Relaxed point defects in CdIn4Sb4Se (R3m)

Each is one defect in a periodic cell, named by the atoms that it adds and removes. Nearby atoms may have rearranged, and its site needn't be the most stable one. Unless it was free, the lattice is the bulk crystal's, which may come from another functional.

One interstitial As atom (AsCd7In28Sb28Se7, charge -3), relaxed in r2SCAN+rVV10:
71
Lattice="-9.1406 -7.916 0 2.2851 -11.874 0 0 -2.6387 18.5299" pbc="T T T"
Cd -6.854 -19.342 0.016
Cd -4.004 -15.973 0.033
Cd -6.685 -12.489 0.041
Cd -2.251 -11.867 0.009
Cd -0.586 -7.827 0.017
Cd -4.977 -8.239 0.059
Cd -1.821 -3.484 0.058
As -6.813 -6.548 0.706
Se -7.451 -16.736 0.783
Se -7.036 -10.006 0.779
Se -3.808 -4.977 0.827
Se -4.325 -13.424 0.925
Se 0.128 -12.851 0.931
Se -2.619 -9.306 0.927
Se 0.001 -5.332 0.892
In -7.037 -17.063 3.296
In -6.904 -9.422 3.277
In -4.395 -5.175 3.326
Sb -6.849 -6.594 3.352
In -4.546 -13.221 3.549
In -0.002 -5.284 3.522
In -0.02 -13.143 3.552
In -2.353 -9.251 3.553
Sb -6.841 -14.527 4.476
Sb -2.262 -14.527 4.521
Sb -4.626 -10.577 4.48
Sb -0.022 -10.527 4.506
Sb -2.279 -6.619 4.491
Sb -0.028 -2.645 4.474
In -4.599 -18.438 6.506
In -6.793 -14.52 7.319
In 0.037 -10.597 7.343
In -4.591 -10.473 7.314
In -2.319 -6.638 7.329
In -0.03 -2.577 7.308
In -2.355 -14.521 7.363
Sb -4.728 -7.809 8.143
Sb -6.695 -19.713 8.153
Sb -4.571 -16.019 8.176
Sb -6.864 -11.868 8.217
Sb -2.311 -11.858 8.24
Sb 0.022 -7.928 8.232
Sb -2.283 -3.966 8.226
In -6.853 -19.803 10.971
In -4.588 -15.837 10.995
In -6.853 -11.847 11.04
In -4.604 -7.895 10.96
In -2.279 -3.957 11.05
In -2.313 -11.846 11.068
In 0.009 -7.928 11.06
Sb -6.84 -17.197 12.003
Sb -2.283 -17.152 11.975
Sb -4.579 -13.218 11.988
Sb 0.001 -13.183 11.967
Sb -6.85 -9.225 12.011
Sb -2.321 -9.197 11.994
Sb 0.028 -5.284 12
In -6.862 -17.179 14.84
In -2.271 -17.156 14.806
In -4.597 -13.197 14.824
In -0.007 -13.172 14.806
In -2.321 -9.201 14.845
In 0.022 -5.279 14.835
In -6.859 -9.23 14.862
Sb -4.533 -18.461 15.805
Sb -6.839 -14.574 15.808
Sb -2.282 -14.518 15.758
Sb -4.57 -10.589 15.812
Sb -0.049 -10.547 15.786
Sb -2.247 -6.558 15.822
Sb -0.021 -2.638 15.777

One interstitial As atom (AsCd7In28Sb28Se7, charge -1), relaxed in r2SCAN+rVV10:
71
Lattice="-9.1406 -7.916 0 2.2851 -11.874 0 0 -2.6387 18.5299" pbc="T T T"
Cd -6.793 -12.065 0.005
Cd -2.231 -11.83 0.009
Cd -0.321 -7.916 0.022
Cd -0.101 -0.225 0.111
Se -0.144 -13.388 0.894
Se -4.434 -13.129 0.896
Se -6.919 -9.386 0.862
Se -2.538 -9.261 0.911
Se -4.413 -5.413 0.904
Se 0 -5.318 0.867
As 1.355 -9.789 1.08
In -6.946 -17.181 3.447
In -4.567 -13.196 3.509
In -0.057 -13.212 3.513
In -2.313 -9.284 3.528
In -6.872 -9.245 3.481
In -4.565 -5.312 3.528
In -0.016 -5.283 3.492
Sb -6.858 -14.548 4.378
Sb -6.896 -6.598 4.374
Sb -2.273 -6.641 4.443
Sb -0.016 -2.647 4.406
Sb -2.307 -14.56 4.463
Sb -4.602 -10.579 4.471
Sb -0.039 -10.608 4.521
In -4.594 -18.466 7.206
In -6.869 -14.522 7.209
In 0.011 -2.626 7.229
In -2.311 -14.533 7.287
In -4.591 -10.563 7.292
In -0.059 -10.598 7.321
In -2.283 -6.609 7.271
Sb -6.851 -19.796 8.21
Sb -4.597 -15.854 8.213
Sb -6.868 -11.905 8.217
Sb -4.589 -7.915 8.189
Sb 0.011 -7.94 8.212
Sb -2.259 -3.959 8.173
Sb -2.323 -11.918 8.271
In -6.832 -19.762 11.04
In -4.592 -15.819 11.048
In -4.589 -7.892 11.018
In 0.03 -7.903 11.042
In -2.212 -3.909 10.989
In -6.849 -11.854 11.051
In -2.277 -11.884 11.094
Sb -2.22 -17.103 11.86
Sb -2.284 -9.216 11.934
Sb -6.843 -17.154 12.043
Sb -4.567 -13.197 12.02
Sb 0.047 -13.181 12.015
Sb -6.841 -9.227 12.014
Sb 0.027 -5.277 12.005
In -2.14 -17.026 14.661
In -2.273 -9.179 14.753
In 0.043 -5.181 14.845
In -6.801 -17.14 14.903
In -4.539 -13.158 14.858
In 0.064 -13.118 14.857
In -6.837 -9.134 14.865
Sb -4.355 -18.334 15.662
Sb -4.546 -10.506 15.746
Sb -2.232 -6.556 15.73
Sb -6.824 -14.489 15.777
Sb -2.208 -14.461 15.762
Sb -0.024 -10.486 15.768
Sb 0.055 -2.58 15.853
Se -6.457 -18.978 18.165
Cd -3.983 -18.312 18.474
Cd -4.751 -10.655 18.506
Cd -2.237 -6.688 18.505

One interstitial As atom (AsCd7In28Sb28Se7, charge +3), loosely relaxed in r2SCAN+rVV10:
71
Lattice="-9.1406 -7.916 0 2.2851 -11.874 0 0 -2.6387 18.5299" pbc="T T T"
Cd -2.251 -11.906 0.042
Cd -4.557 -15.831 0.131
Cd -6.844 -11.858 0.115
Cd 2.235 -11.903 0.1
Cd -4.57 -7.909 0.052
Cd -2.27 -3.89 0.118
Cd -0.027 -7.917 0.158
Se -6.884 -17.177 0.828
Se -4.534 -13.204 0.844
Se -2.304 -9.27 0.824
Se -6.868 -9.213 0.825
Se -4.535 -5.264 0.821
Se -0.002 -5.239 0.839
Se -0.008 -13.181 0.907
In -6.884 -17.158 3.475
In -4.558 -13.192 3.493
In -6.879 -9.219 3.481
In -2.318 -9.24 3.478
In -4.572 -5.27 3.476
In -0.014 -5.247 3.493
In -0.024 -13.179 3.556
Sb -6.855 -14.518 4.353
Sb -2.288 -14.534 4.425
Sb -4.591 -10.562 4.396
Sb -0.019 -10.543 4.41
Sb -6.862 -6.59 4.375
Sb -2.283 -6.603 4.375
Sb -0.005 -2.631 4.415
In -4.596 -18.467 7.205
In -6.846 -14.522 7.18
In -4.573 -10.554 7.229
In -0.012 -10.541 7.23
In -2.289 -6.585 7.207
In -0.009 -2.632 7.241
In -2.291 -14.523 7.25
Sb -6.857 -11.903 8.132
Sb -4.577 -7.911 8.123
Sb 0.013 -7.901 8.141
Sb -6.869 -19.794 8.169
Sb -4.569 -15.852 8.172
Sb -2.275 -11.886 8.16
Sb -2.279 -3.968 8.199
In -6.835 -11.871 10.936
In -4.562 -7.911 10.927
In 0.024 -7.903 10.95
In -6.877 -19.792 10.98
In -4.587 -15.865 10.984
In -2.271 -11.898 10.966
In -2.279 -3.979 11.029
Sb -4.556 -13.214 11.878
Sb -6.848 -9.242 11.858
Sb -2.266 -9.239 11.858
Sb -6.864 -17.173 11.951
Sb -2.293 -17.189 11.983
Sb 0.006 -13.205 12.028
Sb 0.046 -5.29 11.98
As 0.045 -15.856 14.457
In -6.889 -9.387 14.638
In -2.402 -9.08 14.63
In -6.88 -17.142 14.747
In -4.409 -13.073 14.654
In -2.721 -17.372 14.793
In -0.013 -12.757 14.83
In 0.388 -5.483 14.805
Sb -2.21 -14.65 15.724
Sb -4.55 -10.497 15.785
Sb -2.307 -6.394 15.791
Sb -0.126 -2.717 15.775
Sb -4.857 -18.735 15.891
Sb -6.479 -14.583 15.869
Sb -0.111 -10.213 15.912

One interstitial As atom (AsCd7In28Sb28Se7, charge -2, atomic moments summing to 0.5 μB), relaxed in r2SCAN+rVV10:
71
Lattice="-9.1406 -7.916 0 2.2851 -11.874 0 0 -2.6387 18.5299" pbc="T T T"
Cd -6.69 -12.47 0.023
Cd -1.847 -3.482 0.034
Cd -6.824 -19.342 0.097
Cd -4.067 -16.021 0.093
Cd -5.007 -8.164 0.1
Se -7.419 -16.71 0.767
Se -7.029 -9.986 0.78
Se -0.013 -5.331 0.824
Se -3.829 -4.986 0.811
Se -4.331 -13.423 0.885
Se 0.118 -12.841 0.894
Se -2.629 -9.295 0.884
As -6.831 -6.546 1.016
In -7.018 -17.059 3.285
In -6.91 -9.418 3.283
In -4.419 -5.209 3.305
In -0.019 -5.289 3.44
In -4.543 -13.22 3.498
In -0.026 -13.138 3.505
In -2.352 -9.257 3.497
Sb -6.866 -6.615 3.816
Sb -6.854 -14.506 4.417
Sb -4.616 -10.588 4.434
Sb -2.272 -6.632 4.438
Sb -0.05 -2.665 4.419
Sb -2.26 -14.534 4.46
Sb -0.027 -10.521 4.454
In -4.575 -18.463 6.864
In -6.841 -14.503 7.245
In -0.035 -2.633 7.24
In -2.303 -14.51 7.287
In -4.585 -10.547 7.253
In -0.008 -10.547 7.278
In -2.276 -6.615 7.262
Sb -6.794 -19.767 8.116
Sb -4.574 -15.915 8.146
Sb -4.625 -7.887 8.122
Sb -6.869 -11.872 8.202
Sb -2.294 -11.871 8.233
Sb 0.023 -7.916 8.246
Sb -2.286 -3.978 8.227
In -6.837 -19.793 10.958
In -4.588 -15.854 10.995
In -6.846 -11.858 11.029
In -4.605 -7.888 10.963
In -2.297 -11.85 11.069
In 0.004 -7.907 11.085
In -2.278 -3.958 11.057
Sb -6.845 -17.196 12
Sb -2.285 -17.155 11.981
Sb -4.57 -13.223 11.977
Sb 0.023 -13.185 11.967
Sb -6.845 -9.231 11.99
Sb -2.323 -9.201 11.992
Sb 0.032 -5.265 12.021
In -2.293 -17.161 14.827
In -4.585 -13.176 14.827
In 0.035 -13.186 14.815
In -6.846 -9.222 14.843
In -6.854 -17.184 14.85
In -2.33 -9.194 14.851
In 0.035 -5.254 14.864
Sb -2.269 -14.512 15.729
Sb -4.541 -18.482 15.85
Sb -6.824 -14.57 15.792
Sb -4.577 -10.57 15.844
Sb -0.051 -10.552 15.758
Sb -2.247 -6.548 15.801
Sb 0.023 -2.621 15.839
Cd -2.27 -14.495 18.507
Cd -0.578 -10.486 18.515

One interstitial As atom (AsCd7In28Sb28Se7, atomic moments summing to 0.5 μB), relaxed in r2SCAN+rVV10:
71
Lattice="-9.1406 -7.916 0 2.2851 -11.874 0 0 -2.6387 18.5299" pbc="T T T"
Cd -6.818 -12.004 0.014
Cd -2.207 -11.799 0.023
Cd -0.31 -7.927 0.027
Cd -2.223 -4.058 0.006
Cd -0.119 -0.269 0.027
Se -0.122 -13.371 0.896
Se -4.437 -13.053 0.917
Se -6.927 -9.358 0.868
Se -2.509 -9.239 0.922
Se -4.447 -5.369 0.902
Se 0.016 -5.333 0.876
As 1.508 -9.756 1.018
In -6.895 -17.164 3.449
In -4.562 -13.187 3.545
In -0.042 -13.201 3.524
In -2.316 -9.27 3.547
In -6.88 -9.247 3.497
In -4.564 -5.294 3.542
In -0.012 -5.282 3.506
Sb -6.853 -14.543 4.392
Sb -6.877 -6.603 4.391
Sb -2.274 -6.629 4.448
Sb -0.018 -2.651 4.426
Sb -2.294 -14.544 4.474
Sb -4.601 -10.568 4.48
Sb -0.015 -10.581 4.482
In -4.59 -18.467 7.221
In -6.864 -14.524 7.227
In -0.003 -2.631 7.25
In -2.308 -14.529 7.299
In -4.593 -10.556 7.3
In -0.048 -10.584 7.295
In -2.281 -6.599 7.274
Sb -6.857 -19.794 8.198
Sb -4.59 -15.856 8.223
Sb -6.87 -11.902 8.21
Sb -4.583 -7.91 8.192
Sb 0.01 -7.939 8.208
Sb -2.271 -3.964 8.205
Sb -2.314 -11.904 8.25
In -6.847 -19.777 11.022
In -6.852 -11.866 11.035
In -4.584 -7.89 11.012
In 0.019 -7.918 11.034
In -2.237 -3.931 11.023
In -4.591 -15.823 11.055
In -2.286 -11.877 11.072
Sb -2.253 -17.126 11.94
Sb -2.291 -9.221 11.942
Sb -6.848 -17.168 12.023
Sb -4.567 -13.195 12.006
Sb 0.027 -13.186 11.998
Sb -6.845 -9.234 11.976
Sb 0.025 -5.29 11.985
In -2.128 -17.06 14.75
In -4.556 -13.176 14.833
In 0.05 -13.168 14.828
In -6.84 -9.208 14.807
In -2.289 -9.201 14.753
In 0.054 -5.245 14.808
In -6.851 -17.161 14.867
Sb -4.434 -18.411 15.683
Sb -6.821 -14.521 15.779
Sb -2.239 -14.471 15.777
Sb -4.551 -10.531 15.753
Sb -0.048 -10.533 15.77
Sb -2.212 -6.588 15.761
Sb 0.041 -2.635 15.79
Se -6.459 -18.862 18.075
Cd -3.964 -18.176 18.522
Cd -4.746 -10.63 18.517

One interstitial As atom (AsCd7In28Sb28Se7, charge +2, atomic moments summing to 0.5 μB), relaxed in r2SCAN+rVV10:
71
Lattice="-9.1406 -7.916 0 2.2851 -11.874 0 0 -2.6387 18.5299" pbc="T T T"
Cd -2.274 -11.893 0.021
Cd -4.571 -7.909 0.028
Cd -4.57 -15.838 0.094
Cd -6.835 -11.864 0.094
Cd 2.256 -11.893 0.094
Cd -0.026 -7.905 0.103
Cd -2.273 -3.91 0.138
Se -6.89 -17.166 0.836
Se -2.299 -9.251 0.826
Se -6.857 -9.221 0.838
Se -4.555 -5.27 0.834
Se -4.54 -13.216 0.852
Se -0.011 -13.18 0.885
Se 0.009 -5.243 0.85
In -6.888 -17.152 3.474
In -4.558 -13.199 3.494
In -0.025 -13.183 3.528
In -6.881 -9.224 3.488
In -2.312 -9.225 3.473
In -4.581 -5.27 3.481
In -0.011 -5.248 3.496
Sb -6.856 -14.517 4.363
Sb -2.282 -14.534 4.435
Sb -4.583 -10.561 4.378
Sb -0.021 -10.549 4.399
Sb -6.869 -6.592 4.378
Sb -2.285 -6.593 4.391
Sb -0.013 -2.632 4.427
In -4.596 -18.463 7.203
In -6.85 -14.509 7.184
In -4.57 -10.549 7.203
In -0.012 -10.543 7.219
In -2.292 -6.556 7.225
In -2.266 -14.533 7.264
In -0.043 -2.641 7.258
Sb -6.855 -11.881 8.111
Sb -2.28 -11.884 8.145
Sb -4.575 -7.912 8.11
Sb 0.008 -7.905 8.121
Sb -6.867 -19.79 8.159
Sb -4.572 -15.841 8.157
Sb -2.284 -3.971 8.294
In -6.832 -11.894 10.914
In -4.589 -7.914 10.915
In 0.031 -7.91 10.925
In -6.875 -19.788 10.97
In -4.578 -15.853 10.968
In -2.27 -11.877 10.951
In -2.283 -3.982 11.166
Sb -6.858 -9.266 11.848
Sb -2.273 -9.218 11.832
Sb -6.854 -17.166 11.93
Sb -4.544 -13.206 11.876
Sb -2.325 -17.206 11.98
Sb 0.004 -13.169 11.993
Sb 0.077 -5.316 11.956
In -6.859 -9.377 14.635
In -2.351 -9.107 14.613
In -6.871 -17.124 14.733
In -4.439 -13.071 14.667
In -2.679 -17.339 14.795
In -0.022 -12.824 14.804
In 0.33 -5.48 14.782
As -2.205 -4.048 14.758
Sb -2.237 -14.593 15.733
Sb -6.529 -14.551 15.843
Sb -4.526 -10.479 15.76
Sb -2.362 -6.505 15.844
Sb -0.083 -2.676 15.801
Sb -4.841 -18.704 15.852
Sb -0.074 -10.268 15.854

One interstitial As atom (AsCd16In64Sb64Se16, charge +1), loosely relaxed in r2SCAN+rVV10:
161
Lattice="-18.2812 0 0 -9.1406 -15.832 0 -9.1406 5.2773 18.5299" pbc="T T T"
Cd -22.84 -15.813 0.012
Cd -18.275 -15.818 0.01
Cd -25.125 -11.867 0.002
Cd -20.556 -11.861 -0.001
Cd -18.285 -7.905 0.003
Cd -13.715 -7.907 0.007
Cd -9.124 -7.916 0.005
Cd -11.421 -3.94 0.012
Cd -4.577 0.008 0.038
Cd -11.423 -11.854 0.061
Cd -20.565 -3.98 0.103
Cd -6.861 -3.962 0.061
Cd -15.994 -3.942 0.069
Cd -18.263 0.018 0.093
Se -22.842 -13.18 0.836
Se -18.274 -13.181 0.835
Se -13.707 -13.178 0.841
Se -20.56 -9.227 0.837
Se -16.003 -9.227 0.835
Se -11.423 -9.212 0.846
Se -6.838 -9.236 0.839
Se -13.706 -5.27 0.845
Se -9.153 -5.285 0.847
Se -11.422 -1.301 0.847
Se -6.859 -1.325 0.849
Se -2.281 -1.318 0.829
Se -9.138 -13.166 0.861
Se -18.263 -5.277 0.872
Se -4.588 -5.287 0.873
Se -15.976 -1.312 0.865
In -27.422 -13.173 3.489
In -22.845 -13.179 3.466
In -18.277 -13.182 3.464
In -13.705 -13.185 3.469
In -25.12 -9.234 3.474
In -20.56 -9.227 3.467
In -16.002 -9.235 3.468
In -11.42 -9.22 3.47
In -22.86 -5.28 3.503
In -18.266 -5.272 3.502
In -13.703 -5.27 3.472
In -9.146 -5.284 3.473
In -20.565 -1.313 3.463
In -15.984 -1.311 3.496
In -11.419 -1.299 3.48
In -6.851 -1.32 3.479
Sb -25.131 -14.496 4.397
Sb -20.56 -14.491 4.411
Sb -15.99 -14.509 4.384
Sb -11.422 -14.508 4.403
Sb -18.284 -10.552 4.414
Sb -22.835 -10.55 4.417
Sb -13.703 -10.545 4.386
Sb -9.134 -10.534 4.405
Sb -20.56 -6.592 4.406
Sb -15.979 -6.599 4.407
Sb -11.427 -6.592 4.412
Sb -6.863 -6.6 4.416
Sb -18.277 -2.626 4.409
Sb -13.696 -2.635 4.405
Sb -9.139 -2.643 4.389
Sb -4.562 -2.633 4.411
In -18.308 -10.568 7.249
In -27.416 -10.538 7.233
In -13.695 -10.543 7.212
In -25.139 -6.594 7.244
In -20.562 -6.587 7.233
In -15.988 -6.597 7.234
In -11.428 -6.592 7.234
In -9.142 -2.654 7.214
In -22.848 -2.628 7.239
In -18.278 -2.63 7.237
In -13.71 -2.643 7.23
In -20.556 1.329 7.233
In -15.997 1.332 7.224
In -6.838 1.323 7.212
In -11.419 1.356 7.246
In -22.817 -10.564 7.252
Sb -15.983 -11.866 8.139
Sb -13.706 0.005 8.148
Sb -9.128 -0.007 8.131
Sb -29.699 -11.864 8.179
Sb -25.128 -11.863 8.169
Sb -27.426 -7.905 8.187
Sb -22.846 -7.914 8.173
Sb -18.278 -7.917 8.166
Sb -13.704 -7.914 8.179
Sb -25.133 -3.952 8.182
Sb -20.562 -3.95 8.186
Sb -15.995 -3.957 8.181
Sb -11.427 -3.959 8.178
Sb -22.841 0.01 8.183
Sb -18.273 0.008 8.185
Sb -20.562 -11.873 8.293
In -9.108 -0.03 10.946
In -29.685 -11.868 11.007
In -25.136 -11.874 10.991
In -15.95 -11.886 10.955
In -27.427 -7.897 11.012
In -22.836 -7.895 10.994
In -18.281 -7.899 10.987
In -13.689 -7.909 11.006
In -25.124 -3.953 11.01
In -15.991 -3.962 11.007
In -11.424 -3.974 11.005
In -20.555 -3.946 11.014
In -22.833 0.006 11.012
In -18.27 0.001 11.014
In -13.728 -0.012 10.966
In -20.557 -11.872 11.166
Sb -25.127 -9.226 11.913
Sb -15.99 -9.244 11.897
Sb -11.417 -1.313 11.883
Sb -9.078 2.605 11.902
Sb -29.696 -9.235 11.972
Sb -20.556 -9.194 11.981
Sb -27.411 -5.263 11.971
Sb -22.838 -5.267 11.962
Sb -18.273 -5.276 11.96
Sb -13.709 -5.28 11.972
Sb -25.116 -1.316 11.961
Sb -20.553 -1.312 11.972
Sb -15.99 -1.327 11.959
Sb -22.827 2.643 11.962
Sb -18.268 2.639 11.964
Sb -13.736 2.609 11.959
In -25.204 -9.197 14.72
In -15.92 -9.215 14.698
In -11.411 -1.386 14.685
In -8.965 2.55 14.705
In -29.704 -9.219 14.797
In -20.575 -9.033 14.797
In -27.425 -5.262 14.799
In -18.249 -5.256 14.782
In -13.715 -5.278 14.8
In -22.876 -5.243 14.786
In -25.118 -1.327 14.785
In -20.547 -1.309 14.798
In -15.99 -1.339 14.786
In -13.881 2.551 14.774
In -22.831 2.653 14.786
In -18.321 2.655 14.788
As -11.358 3.902 15.306
Sb -13.692 -2.628 15.748
Sb -31.984 -10.552 15.761
Sb -27.424 -10.547 15.761
Sb -22.911 -10.523 15.788
Sb -18.224 -10.503 15.839
Sb -29.705 -6.585 15.754
Sb -25.135 -6.588 15.751
Sb -15.996 -6.616 15.751
Sb -20.562 -6.456 15.817
Sb -27.408 -2.62 15.753
Sb -22.836 -2.619 15.759
Sb -18.268 -2.634 15.759
Sb -25.044 1.284 15.82
Sb -20.573 1.321 15.767
Sb -16.111 1.264 15.817
Sb -11.453 1.236 15.856
Cd -25.135 -6.585 18.528
Cd -31.982 -2.632 18.526
